Relaxed surfaces of ZrHf3N2 (Pm)

Miller indices refer to the conventional cell with roughly a = 5.2 Å, b = 3.2 Å, c = 5.5 Å, beta = 90.2°. A slab's termination, or an adsorbate's site, needn't be the most stable one. Unless it was free, the lattice is the bulk crystal's, which may come from another functional.

A (10-1) slab (12 Hf, 8 N and 4 Zr atoms), relaxed in r2SCAN with the first 10 atoms held:
24
Lattice="3.2463 0 0 0 7.6089 0 0 0 29.3854" pbc="T T F"
Hf 0 5.721 12.627
N 0 0.359 12.807
N 1.623 4.213 12.805
Zr 0 2.637 12.989
Hf 1.623 0.268 14.346
Hf 1.623 4.475 15.039
Hf 0 2.104 16.396
N 1.623 0.596 16.574
N 0 4.351 16.576
Zr 0 6.629 16.759
Hf 1.623 4.049 7.657
Hf 0 1.727 8.913
N 1.623 0.23 8.993
N 0 3.972 9.056
Zr 0 6.295 9.138
Hf 1.623 3.934 10.595
Hf 1.623 0.474 11.284
Hf 1.623 4.255 18.103
Hf 1.623 0.842 18.791
Hf 0 6.068 20.201
N 0 0.76 20.33
N 1.623 4.605 20.382
Zr 0 3.033 20.516
Hf 1.623 0.657 21.725

A (201) slab (15 Hf, 10 N and 5 Zr atoms), relaxed in r2SCAN with the first 10 atoms held:
30
Lattice="3.2463 0 0 0 12.122 0 0 0 26.2703" pbc="T T F"
N 1.623 3.594 11.672
Hf 1.623 5.773 12.232
Hf 0 11.139 12.567
N 0 7.162 12.902
Zr 0 3.199 13.208
Hf 1.623 8.566 13.541
N 1.623 10.762 14.038
Hf 1.623 0.818 14.598
Hf 0 6.185 14.933
N 0 2.208 15.268
Hf 1.623 3.208 7.851
Hf 0 8.902 7.931
N 0 4.666 8.023
Zr 0 0.465 8.338
Hf 1.623 6.202 8.535
N 1.623 8.448 9.217
Hf 1.623 10.607 9.966
Hf 0 4.072 10.249
N 0 12.095 10.525
Zr 0 7.979 10.768
Hf 1.623 1.413 10.992
Zr 0 10.292 15.525
Hf 1.623 3.675 15.744
N 1.623 5.802 16.418
Hf 1.623 7.991 17.115
Hf 0 1.583 17.484
Zr 0 5.294 17.794
N 0 9.468 17.758
Hf 1.623 10.903 18.018
N 1.623 0.773 18.404

A (101) slab (12 Hf, 8 N and 4 Zr atoms), relaxed in r2SCAN with the first 10 atoms held:
24
Lattice="3.2463 0 0 0 7.5483 0 0 0 29.4972" pbc="T T F"
Hf 1.623 6.018 12.664
N 1.623 3.773 12.815
N 0 7.547 12.864
Hf 1.623 1.532 13.031
Zr 0 3.88 14.398
Hf 0 7.256 15.1
Hf 1.623 2.055 16.464
N 1.623 7.359 16.615
N 0 3.584 16.664
Hf 1.623 5.117 16.831
Hf 0 0.111 7.658
Hf 1.623 2.448 8.893
N 1.623 0.205 9.045
N 0 3.97 8.985
Hf 1.623 5.457 9.167
Zr 0 0.262 10.615
Hf 0 3.675 11.307
Zr 0 7.461 18.186
Hf 0 3.321 18.889
Hf 1.623 5.669 20.322
N 1.623 3.376 20.39
N 0 7.155 20.532
Hf 1.623 1.14 20.607
Zr 0 3.468 21.851

A (111) slab (15 Hf, 10 N and 5 Zr atoms), relaxed in r2SCAN with the first 12 atoms held:
30
Lattice="6.3781 0 0 -1.6883 5.9145 0 0 0 26.3245" pbc="T T F"
Zr 1.55 3.453 10.964
Hf 4.74 3.252 11.072
N -0.153 4.939 11.17
Hf 3.056 0.679 11.311
Hf -0.13 0.476 11.42
N 3.084 2.614 12.436
Zr -0.103 4.763 13.432
Hf 3.088 4.562 13.54
N 6.261 0.335 13.638
Hf 1.404 1.989 13.779
Hf 4.596 1.786 13.888
N 1.431 3.924 14.905
N 0.012 0.074 7.966
Hf -0.041 1.978 8.65
Zr 3.148 2.116 8.592
N 1.504 3.56 8.563
Hf -0.111 5.068 8.923
Hf 3.022 5.244 8.907
N 4.723 1.28 9.96
Zr 6.304 0.145 15.92
Hf 1.429 5.894 16.013
N 4.628 1.634 16.113
Hf 2.93 3.105 16.335
Hf -0.254 3.298 16.273
N -0.213 5.25 17.369
Zr 4.604 1.48 18.343
Hf 1.528 1.331 18.374
Hf 4.481 4.574 18.604
N 2.942 3.025 18.723
Hf 1.3 4.451 18.707

A (11-1) slab (30 Hf, 20 N and 10 Zr atoms), relaxed in r2SCAN with the first 18 atoms held:
60
Lattice="6.3781 0 0 -3.1456 11.8692 0 0 0 27.2991" pbc="T T F"
Hf 3.319 2.803 11.418
Hf -1.443 8.738 11.418
N 0.078 4.984 12.42
N 1.694 10.918 12.42
Hf 1.635 1.176 13.426
Hf 3.251 7.111 13.426
Hf 4.827 0.973 13.533
Hf 0.065 6.907 13.533
N 3.315 2.64 13.651
N -1.447 8.574 13.651
Zr 1.781 4.33 13.77
Zr 3.397 10.265 13.77
Hf 4.971 4.129 13.878
Hf 0.209 10.063 13.878
N 0.114 0.375 14.879
N 1.73 6.31 14.879
Hf 3.287 2.502 15.885
Hf -1.474 8.436 15.885
N 3.1 2.418 7.972
Hf 3.245 4.323 8.617
N 1.676 5.858 8.581
Hf 1.594 10.315 8.636
N 3.226 11.764 8.594
Hf 0.041 4.445 8.654
Hf -1.624 10.198 8.717
Zr 4.845 1.617 8.843
Hf 1.598 1.418 8.928
Zr 0.123 7.526 8.939
Hf 3.226 7.43 9.013
N 4.831 3.615 9.924
N 0.05 9.549 9.96
Hf 1.591 5.754 10.995
Hf 0.032 11.512 11.029
Hf 3.207 11.684 10.978
N 1.685 1.323 11.142
Hf 4.795 5.571 11.062
N 3.3 7.25 11.192
Zr 0.116 2.968 11.315
Zr 1.731 8.908 11.318
Hf 0.114 2.338 15.98
Hf 1.728 8.269 15.98
N 0.177 9.903 16.109
N 4.941 3.956 16.167
Zr -1.339 11.609 16.248
Hf 0.244 5.501 16.324
Zr 3.429 5.667 16.277
Hf 1.86 11.43 16.307
N 3.388 7.669 17.33
N 1.755 1.729 17.375
Hf 0.245 9.728 18.286
Hf 3.316 9.654 18.328
Hf 1.738 3.687 18.419
Hf 5.012 3.879 18.377
Hf 0.165 0.88 18.643
Zr -1.304 6.99 18.629
N 0.27 5.372 18.703
Hf 1.852 6.877 18.66
N 1.807 11.268 18.726
Zr 3.345 1.002 18.758
N 3.445 2.958 19.331

A (011) slab (15 Hf, 10 N and 5 Zr atoms), relaxed in r2SCAN with the first 10 atoms held:
30
Lattice="5.2243 0 0 0.044 6.378 0 0 0 27.967" pbc="T T F"
Hf 1.228 3.048 12.083
Hf 1.48 6.238 12.084
Zr 3.833 1.559 13.089
Hf 4.083 4.748 13.089
N 0.054 3.083 13.99
N 2.653 6.243 13.972
Hf 1.228 1.396 14.878
Hf 1.48 4.586 14.878
Hf 4.083 3.096 15.883
Zr 3.877 6.285 15.883
Hf 4.097 1.892 7.732
Zr 3.748 5.123 7.711
N 0.017 0.08 8.34
N 2.597 3.238 8.321
Hf 1.513 1.452 9.247
Hf 1.134 4.636 9.253
Hf 4.064 0.104 10.344
Zr 3.806 3.303 10.329
N 2.597 1.525 11.181
N 0.064 4.743 11.204
N 0.042 1.427 16.78
N 2.671 4.581 16.762
Hf 1.511 2.838 17.625
Hf 1.241 6.022 17.62
Hf 4.174 1.503 18.715
Zr 3.783 4.688 18.745
N 2.65 2.848 19.641
N 0.098 6.091 19.63
Hf 1.543 1.046 20.229
Hf 1.192 4.244 20.224

A (10-2) slab (15 Hf, 10 N and 5 Zr atoms), relaxed in r2SCAN with the first 10 atoms held:
30
Lattice="3.2463 0 0 0 11.8421 0 0 0 26.2245" pbc="T T F"
N 1.623 10.853 11.147
Hf 1.623 6.623 11.353
Hf 0 0.497 11.458
N 0 2.57 12.344
Zr 0 4.671 13.242
Hf 1.623 10.39 13.349
N 1.623 6.224 13.569
Hf 1.623 1.994 13.775
Hf 0 7.71 13.88
N 0 9.783 14.766
N 0 0.112 8.223
Zr 0 2.142 8.503
N 1.623 3.595 8.595
Hf 1.623 7.797 8.614
Hf 1.623 10.955 8.896
Hf 0 5.115 9.036
N 0 7.184 9.892
Hf 1.623 3.219 10.95
Zr 0 9.234 10.916
Zr 0 0.041 15.706
Hf 1.623 5.823 15.788
N 1.623 1.6 15.979
Hf 1.623 9.168 16.182
Hf 0 3.134 16.258
N 0 5.2 17.247
Hf 1.623 1.321 18.138
Zr 0 7.334 18.154
Hf 1.623 4.589 18.515
N 1.623 8.984 18.524
Hf 0 10.383 18.559

A (102) slab (15 Hf, 10 N and 5 Zr atoms), relaxed in r2SCAN with the first 9 atoms held:
30
Lattice="3.2463 0 0 0 11.7642 0 0 0 26.2613" pbc="T T F"
N 1.623 8.181 11.447
Hf 1.623 6.129 12.376
Hf 0 0.45 12.485
N 0 4.624 12.713
Zr 0 8.792 12.911
Hf 1.623 3.112 13.017
N 1.623 1.037 13.885
Hf 1.623 10.75 14.814
Hf 0 5.071 14.923
Hf 0 3.006 7.706
N 0 7.296 7.709
Hf 1.623 8.718 7.668
Zr 0 11.487 8.048
Hf 1.623 5.707 8.099
N 1.623 3.596 8.975
Hf 1.623 1.532 9.963
Hf 0 7.551 10.059
N 0 -0.001 10.281
Zr 0 4.215 10.463
Hf 1.623 10.247 10.517
N 0 9.23 15.237
Zr 0 1.693 15.321
Hf 1.623 7.665 15.391
N 1.623 5.623 16.355
Hf 1.623 3.579 17.253
Hf 0 9.418 17.446
N 0 2.013 17.735
Zr 0 6.24 17.694
Hf 1.623 0.623 17.762
N 1.623 10.397 18.153

A (110) slab (15 Hf, 10 N and 5 Zr atoms), relaxed in r2SCAN with the first 10 atoms held:
30
Lattice="5.4902 0 0 -0.0418 6.1506 0 0 0 27.5299" pbc="T T F"
Hf 1.769 0.506 11.758
Hf 0.976 3.583 11.756
Hf 4.511 1.558 13.015
Zr 3.72 4.634 13.015
N 2.743 0.373 13.751
N 0.012 3.418 13.77
Hf 1.769 2.219 14.515
Hf 0.976 5.297 14.514
Zr 3.762 0.197 15.772
Hf 4.511 3.271 15.773
Zr 3.752 1.126 7.686
Hf 4.432 4.217 7.73
N 2.675 3.033 8.202
N -0.009 6.076 8.227
Hf 0.928 1.88 8.97
Hf 1.775 4.955 8.971
Zr 3.722 2.861 10.294
Hf 4.462 5.95 10.304
N 0.033 1.697 11.011
N 2.682 4.801 10.993
N 2.769 2.097 16.507
N -0.01 5.14 16.524
Hf 1.014 0.919 17.214
Hf 1.77 3.99 17.221
Zr 3.704 1.908 18.577
Hf 4.567 4.973 18.561
N 0.039 0.764 19.302
N 2.765 3.885 19.313
Hf 1.042 2.658 19.792
Hf 1.73 5.733 19.8
